Relaxed structures from a DFT study of CH3N(CH3)CH2C(CH3)O adsorbed on Ni/Si-terminated NiSi(111) precovered with 10.4 O per nm²

They can include metastable forms and reference structures, such as a clean host or a free molecule. Learned potentials proposed many of the starting structures, and made any amorphous part.

A slab (Ni42O12Si48), relaxed in rev-vdW-DF2 with the first 51 atoms held:
102
Lattice="12.2077 0 0 -3.6401 9.4845 0 0 0 22.5" pbc="T T F"
Si 10.925 0.632 6
Si 5.643 3.794 6
Si 0.36 6.955 6
Ni 10.224 2.833 6.214
Ni 4.942 5.995 6.214
Ni -0.341 9.156 6.214
Si 5.426 0.475 6.349
Si 0.144 3.637 6.349
Si 7.069 6.798 6.349
Si 1.746 1.488 6.425
Si 8.671 4.65 6.425
Si 3.389 7.811 6.425
Ni 3.874 2.291 6.56
Ni -1.409 5.453 6.56
Ni 5.516 8.614 6.56
Si 8.455 1.331 6.774
Si 3.172 4.492 6.774
Si -2.11 7.654 6.774
Ni 6.365 2.25 7.511
Ni 1.083 5.412 7.511
Ni 8.008 8.573 7.511
Ni -0.119 1.743 7.78
Ni 6.806 4.905 7.78
Ni 1.523 8.066 7.78
Si 9.998 2.662 8.517
Si 4.716 5.824 8.517
Si -0.567 8.985 8.517
Ni 2.372 1.702 8.731
Ni 9.297 4.863 8.731
Ni 4.015 8.025 8.731
Si 6.102 0.357 8.942
Si 4.499 2.505 8.866
Si 0.82 3.518 8.942
Si -0.783 5.667 8.866
Si 7.745 6.68 8.942
Si 6.142 8.828 8.866
Ni 8.229 1.16 9.077
Ni 2.947 4.321 9.077
Ni -2.336 7.483 9.077
Si 0.603 0.2 9.291
Si 7.528 3.361 9.291
Si 2.246 6.522 9.291
Ni 10.721 1.119 10.028
Ni 5.438 4.28 10.028
Ni 0.156 7.441 10.028
Ni 4.236 0.612 10.297
Ni -1.046 3.773 10.297
Ni 5.879 6.934 10.297
Si 2.147 1.531 11.033
Si 9.072 4.692 11.033
Si 3.789 7.854 11.033
Ni 6.714 0.549 11.218
Ni 1.463 3.737 11.206
Ni 8.373 6.905 11.273
Si 8.852 1.368 11.387
Si 5.165 2.392 11.371
Si 3.589 4.546 11.506
Si -0.072 5.562 11.461
Ni 2.064 6.327 11.506
Si -1.683 7.693 11.543
Si 6.863 8.696 11.492
Ni -3.217 9.475 11.539
Ni 7.345 3.196 11.641
Si -0.291 2.193 11.734
Si 6.61 5.431 11.759
Si 1.231 8.488 11.87
Ni 9.809 3.114 12.607
Ni 4.438 6.356 12.574
Ni -0.81 9.483 12.644
Ni 3.327 2.608 12.783
Ni -1.993 5.74 12.772
Ni 4.949 8.945 12.794
Si 6.565 0.319 13.523
Ni 5.805 2.439 13.498
Si 1.306 3.07 13.462
Ni 0.423 6.384 13.585
Ni 6.018 4.876 13.769
Si 8.147 6.006 13.805
Ni 7.268 8.996 13.782
Ni -0.593 1.802 13.916
Si 9.447 1.191 13.966
Si 7.837 3.177 14.069
Ni 1.112 8.679 14.129
Si -1.065 4.012 14.346
O 0.621 4.362 14.308
Si 5.639 7.251 14.266
Si 3.818 1.249 14.597
Si 4.218 3.798 14.589
Si 3.303 6.407 14.665
O 7.293 7.183 14.741
Si -1.964 9.221 14.688
O 0.138 0.29 14.803
Si -1.471 6.412 14.81
O 1.827 7.086 14.841
O 7.907 4.664 14.854
O 8.491 2.004 15.086
O 3.213 4.886 15.318
O 4.532 7.213 15.509
O -1.988 7.765 15.529
O 2.636 0.695 15.636
O 4.458 2.465 15.598
O -1.471 4.993 15.678

A slab (Ni42O12Si48), relaxed in rev-vdW-DF2 with the first 51 atoms held:
102
Lattice="12.2077 0 0 -3.6401 9.4845 0 0 0 22.5" pbc="T T F"
Si 10.925 0.632 6
Si 5.643 3.794 6
Si 0.36 6.955 6
Ni 10.224 2.833 6.214
Ni 4.942 5.995 6.214
Ni -0.341 9.156 6.214
Si 5.426 0.475 6.349
Si 0.144 3.637 6.349
Si 7.069 6.798 6.349
Si 1.746 1.488 6.425
Si 8.671 4.65 6.425
Si 3.389 7.811 6.425
Ni 3.874 2.291 6.56
Ni -1.409 5.453 6.56
Ni 5.516 8.614 6.56
Si 8.455 1.331 6.774
Si 3.172 4.492 6.774
Si -2.11 7.654 6.774
Ni 6.365 2.25 7.511
Ni 1.083 5.412 7.511
Ni 8.008 8.573 7.511
Ni -0.119 1.743 7.78
Ni 6.806 4.905 7.78
Ni 1.523 8.066 7.78
Si 9.998 2.662 8.517
Si 4.716 5.824 8.517
Si -0.567 8.985 8.517
Ni 2.372 1.702 8.731
Ni 9.297 4.863 8.731
Ni 4.015 8.025 8.731
Si 6.102 0.357 8.942
Si 4.499 2.505 8.866
Si 0.82 3.518 8.942
Si -0.783 5.667 8.866
Si 7.745 6.68 8.942
Si 6.142 8.828 8.866
Ni 8.229 1.16 9.077
Ni 2.947 4.321 9.077
Ni -2.336 7.483 9.077
Si 0.603 0.2 9.291
Si 7.528 3.361 9.291
Si 2.246 6.522 9.291
Ni 10.721 1.119 10.028
Ni 5.438 4.28 10.028
Ni 0.156 7.441 10.028
Ni 4.236 0.612 10.297
Ni -1.046 3.773 10.297
Ni 5.879 6.934 10.297
Si 2.147 1.531 11.033
Si 9.072 4.692 11.033
Si 3.789 7.854 11.033
Ni 1.455 3.737 11.211
Ni 6.727 0.556 11.255
Si 5.152 2.38 11.311
Ni 8.398 6.904 11.275
Si 8.862 1.404 11.367
Si 3.525 4.61 11.448
Si 6.936 8.695 11.443
Si -0.074 5.497 11.483
Ni 2.034 6.363 11.524
Ni -3.19 9.48 11.537
Ni 7.338 3.165 11.646
Si -1.681 7.709 11.587
Si -0.291 2.185 11.743
Si 6.653 5.515 11.862
Si 1.307 8.595 11.868
Ni 9.865 3.112 12.566
Ni 4.447 6.396 12.577
Ni 2.865 0.038 12.666
Ni 5.087 8.918 12.703
Ni 3.282 2.622 12.842
Ni -2.04 5.677 12.777
Ni 5.3 4.106 12.888
Ni -0.019 7.099 13.127
Ni 5.603 1.782 13.421
Si 1.275 3.103 13.46
Si 6.908 0.109 13.652
Si 8.063 5.844 13.848
Ni 7.298 8.99 13.784
Si 9.477 1.238 13.898
Ni -0.594 1.814 13.937
Si 7.441 3.049 13.999
Ni 1.291 8.959 14.206
Si -1.052 4.072 14.338
Si 5.575 7.365 14.253
O 0.618 4.321 14.375
Si 3.979 3.867 14.637
Si 3.189 6.553 14.584
O 0.203 0.286 14.746
O 7.152 7.002 14.72
O 1.703 7.209 14.708
Si -1.886 9.231 14.715
Si 3.822 1.41 14.823
O 7.742 4.477 14.772
Si -1.654 6.432 14.768
O 8.325 1.917 14.919
O 3.139 5.073 15.319
O 4.449 7.311 15.466
O -1.986 7.789 15.572
O 2.654 0.693 15.743
O -1.453 5.061 15.667
O 4.225 2.73 15.808

A slab (Ni42O12Si48), relaxed in rev-vdW-DF2 with the first 51 atoms held:
102
Lattice="12.2077 0 0 -3.6401 9.4845 0 0 0 22.5" pbc="T T F"
Si 10.925 0.632 6
Si 5.643 3.794 6
Si 0.36 6.955 6
Ni 10.224 2.833 6.214
Ni 4.942 5.995 6.214
Ni -0.341 9.156 6.214
Si 5.426 0.475 6.349
Si 0.144 3.637 6.349
Si 7.069 6.798 6.349
Si 1.746 1.488 6.425
Si 8.671 4.65 6.425
Si 3.389 7.811 6.425
Ni 3.874 2.291 6.56
Ni -1.409 5.453 6.56
Ni 5.516 8.614 6.56
Si 8.455 1.331 6.774
Si 3.172 4.492 6.774
Si -2.11 7.654 6.774
Ni 6.365 2.25 7.511
Ni 1.083 5.412 7.511
Ni 8.008 8.573 7.511
Ni -0.119 1.743 7.78
Ni 6.806 4.905 7.78
Ni 1.523 8.066 7.78
Si 9.998 2.662 8.517
Si 4.716 5.824 8.517
Si -0.567 8.985 8.517
Ni 2.372 1.702 8.731
Ni 9.297 4.863 8.731
Ni 4.015 8.025 8.731
Si 6.102 0.357 8.942
Si 4.499 2.505 8.866
Si 0.82 3.518 8.942
Si -0.783 5.667 8.866
Si 7.745 6.68 8.942
Si 6.142 8.828 8.866
Ni 8.229 1.16 9.077
Ni 2.947 4.321 9.077
Ni -2.336 7.483 9.077
Si 0.603 0.2 9.291
Si 7.528 3.361 9.291
Si 2.246 6.522 9.291
Ni 10.721 1.119 10.028
Ni 5.438 4.28 10.028
Ni 0.156 7.441 10.028
Ni 4.236 0.612 10.297
Ni -1.046 3.773 10.297
Ni 5.879 6.934 10.297
Si 2.147 1.531 11.033
Si 9.072 4.692 11.033
Si 3.789 7.854 11.033
Si 0.035 5.511 11.205
Ni 6.672 0.512 11.326
Si 8.797 1.35 11.381
Si 5.214 2.363 11.418
Ni 1.467 3.694 11.452
Si 3.665 4.407 11.547
Ni 2.164 6.259 11.491
Si -1.673 7.58 11.547
Si 6.798 8.691 11.476
Ni -3.219 9.42 11.533
Ni 7.351 3.223 11.638
Ni 8.35 6.892 11.746
Si -0.299 2.136 11.773
Si 6.612 5.483 11.796
Si 1.237 8.451 11.844
Ni 4.493 6.302 12.439
Ni 9.871 3.056 12.512
Ni -0.791 9.382 12.521
Ni -1.708 5.5 12.566
Ni 3.397 2.441 12.891
Ni 4.864 8.914 12.87
Ni 5.614 4.232 13.288
Ni 0.691 5.552 13.285
Ni 5.996 1.938 13.457
Ni 7.205 8.976 13.668
Si 2.732 9.167 13.679
Si 1.776 3.661 13.836
Si 9.286 1.289 13.884
Si 7.754 3.593 13.931
Ni 11.475 1.778 14.004
Si 8.271 6.557 14.035
Ni 0.981 7.737 14.024
Si 2.894 6.388 14.236
Si -0.872 4.058 14.255
Si 5.39 7.138 14.272
Si -2.031 9.069 14.365
O 8.374 4.99 14.603
Si -0.886 6.512 14.625
O 0.136 0.204 14.672
Si 3.791 1.155 14.815
Si 4.229 3.663 14.825
O -2.463 7.355 14.802
O 5.395 0.532 14.869
O 8.272 2.26 14.85
O 0.532 3.157 14.861
O 6.924 7.071 14.947
O 2.804 4.712 14.958
O 4.161 6.856 15.351
O 2.664 0.156 15.534
O -1.181 5.112 15.533
O 3.955 2.444 15.907

A slab (Ni42O12Si48), relaxed in rev-vdW-DF2 with the first 51 atoms held:
102
Lattice="12.2077 0 0 -3.6401 9.4845 0 0 0 22.5" pbc="T T F"
Si 10.925 0.632 6
Si 5.643 3.794 6
Si 0.36 6.955 6
Ni 10.224 2.833 6.214
Ni 4.942 5.995 6.214
Ni -0.341 9.156 6.214
Si 5.426 0.475 6.349
Si 0.144 3.637 6.349
Si 7.069 6.798 6.349
Si 1.746 1.488 6.425
Si 8.671 4.65 6.425
Si 3.389 7.811 6.425
Ni 3.874 2.291 6.56
Ni -1.409 5.453 6.56
Ni 5.516 8.614 6.56
Si 8.455 1.331 6.774
Si 3.172 4.492 6.774
Si -2.11 7.654 6.774
Ni 6.365 2.25 7.511
Ni 1.083 5.412 7.511
Ni 8.008 8.573 7.511
Ni -0.119 1.743 7.78
Ni 6.806 4.905 7.78
Ni 1.523 8.066 7.78
Si 9.998 2.662 8.517
Si 4.716 5.824 8.517
Si -0.567 8.985 8.517
Ni 2.372 1.702 8.731
Ni 9.297 4.863 8.731
Ni 4.015 8.025 8.731
Si 6.102 0.357 8.942
Si 4.499 2.505 8.866
Si 0.82 3.518 8.942
Si -0.783 5.667 8.866
Si 7.745 6.68 8.942
Si 6.142 8.828 8.866
Ni 8.229 1.16 9.077
Ni 2.947 4.321 9.077
Ni -2.336 7.483 9.077
Si 0.603 0.2 9.291
Si 7.528 3.361 9.291
Si 2.246 6.522 9.291
Ni 10.721 1.119 10.028
Ni 5.438 4.28 10.028
Ni 0.156 7.441 10.028
Ni 4.236 0.612 10.297
Ni -1.046 3.773 10.297
Ni 5.879 6.934 10.297
Si 2.147 1.531 11.033
Si 9.072 4.692 11.033
Si 3.789 7.854 11.033
Ni 6.713 0.558 11.226
Ni 1.44 3.705 11.192
Ni 8.37 6.907 11.222
Si 8.843 1.362 11.387
Si 5.127 2.421 11.399
Si 3.635 4.58 11.375
Si -0.101 5.512 11.387
Ni 0.402 0.007 11.523
Si -1.744 7.758 11.509
Si 6.868 8.68 11.502
Ni 2.041 6.257 11.645
Ni 7.313 3.175 11.709
Si 6.669 5.425 11.73
Si -0.277 2.196 11.768
Si 1.33 8.608 11.862
Ni 4.515 6.382 12.54
Ni 2.837 0.096 12.644
Ni 9.844 3.08 12.583
Ni -2.022 5.682 12.746
Ni 3.258 2.765 12.778
Ni 5 8.848 12.837
Ni -0.045 7.165 12.929
Si 1.933 4.604 13.373
Si 6.752 0.294 13.569
Ni 5.672 2.201 13.586
Ni 6.092 4.764 13.707
Ni 7.346 8.933 13.754
Si 9.52 1.121 13.906
Si 8.243 5.811 13.88
Ni -0.642 1.872 13.984
Si 7.722 3.01 14.141
Ni 1.101 9.082 14.132
Si -0.984 4.106 14.254
O 0.674 4.154 14.311
Si 5.865 7.078 14.266
Si 4.216 4.051 14.528
Si 3.398 6.933 14.567
O 0.241 0.391 14.709
Si -1.383 6.544 14.68
Si -1.867 9.31 14.685
Si 3.681 1.658 14.765
O 2.932 5.266 14.794
O 7.491 7.061 14.777
O 7.96 4.483 14.922
O 8.583 1.896 15.068
O 2.159 7.809 15.052
O 4.769 7.119 15.523
O -1.939 7.835 15.48
O -1.265 5.158 15.576
O 2.686 0.75 15.722
O 3.963 2.98 15.783

A slab (C5H11NNi42O13Si48), relaxed in rev-vdW-DF2 with the first 51 atoms held:
120
Lattice="12.2077 0 0 -3.6401 9.4845 0 0 0 25" pbc="T T F"
Si 10.925 0.632 6
Si 5.643 3.794 6
Si 0.36 6.955 6
Ni 10.224 2.833 6.214
Ni 4.942 5.995 6.214
Ni -0.341 9.156 6.214
Si 5.426 0.475 6.349
Si 0.144 3.637 6.349
Si 7.069 6.798 6.349
Si 1.746 1.488 6.425
Si 8.671 4.65 6.425
Si 3.389 7.811 6.425
Ni 3.874 2.291 6.56
Ni -1.409 5.453 6.56
Ni 5.516 8.614 6.56
Si 8.455 1.331 6.774
Si 3.172 4.492 6.774
Si -2.11 7.654 6.774
Ni 6.365 2.25 7.511
Ni 1.083 5.412 7.511
Ni 8.008 8.573 7.511
Ni -0.119 1.743 7.78
Ni 6.806 4.905 7.78
Ni 1.523 8.066 7.78
Si 9.998 2.662 8.517
Si 4.716 5.824 8.517
Si -0.567 8.985 8.517
Ni 2.372 1.702 8.731
Ni 9.297 4.863 8.731
Ni 4.015 8.025 8.731
Si 6.102 0.357 8.942
Si 4.499 2.505 8.866
Si 0.82 3.518 8.942
Si -0.783 5.667 8.866
Si 7.745 6.68 8.942
Si 6.142 8.828 8.866
Ni 8.229 1.16 9.077
Ni 2.947 4.321 9.077
Ni -2.336 7.483 9.077
Si 0.603 0.2 9.291
Si 7.528 3.361 9.291
Si 2.246 6.522 9.291
Ni 10.721 1.119 10.028
Ni 5.438 4.28 10.028
Ni 0.156 7.441 10.028
Ni 4.236 0.612 10.296
Ni -1.046 3.773 10.296
Ni 5.879 6.934 10.296
Si 2.147 1.531 11.033
Si 9.072 4.692 11.033
Si 3.789 7.854 11.033
Ni 6.718 0.542 11.231
Ni 1.424 3.706 11.333
Si 8.751 1.384 11.413
Si 5.191 2.344 11.385
Si -0.018 5.478 11.386
Ni 8.376 6.842 11.374
Ni 7.31 3.158 11.541
Si 3.546 4.566 11.485
Si -1.723 7.777 11.497
Ni -3.271 9.458 11.505
Ni 2.074 6.35 11.596
Si 6.772 8.447 11.64
Si -0.266 2.222 11.848
Si 6.659 5.39 11.831
Si 1.397 8.623 11.768
Ni 9.837 3.156 12.391
Ni 4.607 6.373 12.458
Ni 2.943 0.081 12.577
Ni 10.431 0.796 12.738
Ni -1.879 5.696 12.713
Ni 3.277 2.587 12.799
Ni 5.266 4.074 12.926
Ni 0.026 7.186 12.866
Ni 4.906 8.812 13.373
Ni 5.916 1.673 13.467
Si 1.43 3.449 13.737
Si 8.488 6.429 13.713
Si 2.89 7.245 13.785
Ni 1.343 8.909 14.008
Ni -0.789 2.475 14.069
Si 9.227 3.934 14.393
O 7.84 7.701 14.5
Si 2.358 1.087 14.634
Si 9.294 1.204 14.624
O 0.861 4.724 14.609
Si -0.665 5.384 14.644
O 8.128 5.136 14.691
Si 6.906 0.146 14.774
O 1.027 2.129 14.816
Si 4.482 2.674 14.793
Si 4.669 5.4 14.773
Si -0.493 8.031 14.896
O 8.468 2.615 15.04
O 3.179 6.135 15.006
Si 6.246 7.838 14.95
O -1.594 4.161 15.362
O -1.662 9.1 15.373
O 5.76 6.376 15.508
O 3.468 1.724 15.716
O 4.665 4.031 15.731
O -0.664 6.633 15.763
C 9.663 0.591 16.432
O 6.264 8.679 16.374
H 11.778 1.023 16.591
N 7.129 0.2 16.786
H 2.437 7.841 16.943
H 6.063 2.029 16.987
H 4.222 7.687 17.004
H 5.045 0.554 17.058
C 10.846 1.273 17.116
H 10.736 2.367 17.136
C 8.414 0.841 17.275
H 8.238 1.922 17.325
C 3.366 8.287 17.319
C 6.002 0.997 17.355
H 10.935 0.903 18.152
H 8.583 0.457 18.297
H 3.339 8.342 18.418
H 6.094 0.999 18.452

A slab (Ni42O12Si48), relaxed in rev-vdW-DF2 with the first 51 atoms held:
102
Lattice="12.2077 0 0 -3.6401 9.4845 0 0 0 25" pbc="T T F"
Si 10.925 0.632 6
Si 5.643 3.794 6
Si 0.36 6.955 6
Ni 10.224 2.833 6.214
Ni 4.942 5.995 6.214
Ni -0.341 9.156 6.214
Si 5.426 0.475 6.349
Si 0.144 3.637 6.349
Si 7.069 6.798 6.349
Si 1.746 1.488 6.425
Si 8.671 4.65 6.425
Si 3.389 7.811 6.425
Ni 3.874 2.291 6.56
Ni -1.409 5.453 6.56
Ni 5.516 8.614 6.56
Si 8.455 1.331 6.774
Si 3.172 4.492 6.774
Si -2.11 7.654 6.774
Ni 6.365 2.25 7.511
Ni 1.083 5.412 7.511
Ni 8.008 8.573 7.511
Ni -0.119 1.743 7.78
Ni 6.806 4.905 7.78
Ni 1.523 8.066 7.78
Si 9.998 2.662 8.517
Si 4.716 5.824 8.517
Si -0.567 8.985 8.517
Ni 2.372 1.702 8.731
Ni 9.297 4.863 8.731
Ni 4.015 8.025 8.731
Si 6.102 0.357 8.942
Si 4.499 2.505 8.866
Si 0.82 3.518 8.942
Si -0.783 5.667 8.866
Si 7.745 6.68 8.942
Si 6.142 8.828 8.866
Ni 8.229 1.16 9.077
Ni 2.947 4.321 9.077
Ni -2.336 7.483 9.077
Si 0.603 0.2 9.291
Si 7.528 3.361 9.291
Si 2.246 6.522 9.291
Ni 10.721 1.119 10.028
Ni 5.438 4.28 10.028
Ni 0.156 7.441 10.028
Ni 4.236 0.612 10.296
Ni -1.046 3.773 10.296
Ni 5.879 6.934 10.296
Si 2.147 1.531 11.033
Si 9.072 4.692 11.033
Si 3.789 7.854 11.033
Ni 8.402 6.835 11.246
Ni 6.709 0.562 11.276
Ni 1.434 3.723 11.3
Si 8.763 1.418 11.429
Si 5.145 2.408 11.354
Si -0.088 5.479 11.419
Si 6.943 8.536 11.39
Ni 0.458 0.006 11.506
Si 3.551 4.589 11.508
Si -1.729 7.741 11.529
Ni 7.286 3.17 11.56
Ni 2.026 6.341 11.572
Si 1.343 8.67 11.824
Si -0.247 2.318 11.893
Si 6.636 5.426 11.894
Ni 9.817 3.173 12.473
Ni 2.902 0.1 12.601
Ni 10.532 0.813 12.592
Ni 4.508 6.367 12.569
Ni 3.243 2.654 12.81
Ni -1.986 5.733 12.773
Ni 5.086 8.749 12.828
Ni 0.031 7.142 12.924
Ni 5.25 4.119 13.043
Ni 5.587 1.693 13.401
Si 6.904 0.005 13.757
Si 1.354 3.318 13.793
Si 8.265 5.826 13.826
Si 2.373 7.005 13.751
Ni 1.16 8.896 14.116
Ni -0.838 2.272 14.178
O 7.638 7.177 14.539
Si 9.622 0.605 14.601
Si 9.137 3.313 14.62
O 0.634 4.563 14.588
Si 6.075 7.715 14.618
Si 2.329 0.915 14.716
Si -0.93 5.14 14.694
O 7.996 4.504 14.837
O 1.008 1.979 14.853
Si 4.311 2.717 14.882
Si 4.417 5.505 14.872
Si -0.695 7.81 14.931
O 2.846 6.053 15.018
O 8.707 1.851 15.311
O -1.766 8.953 15.447
O 10.504 3.851 15.474
O 5.331 6.657 15.645
O 3.415 1.644 15.776
O 4.484 4.101 15.776
O -0.902 6.416 15.782
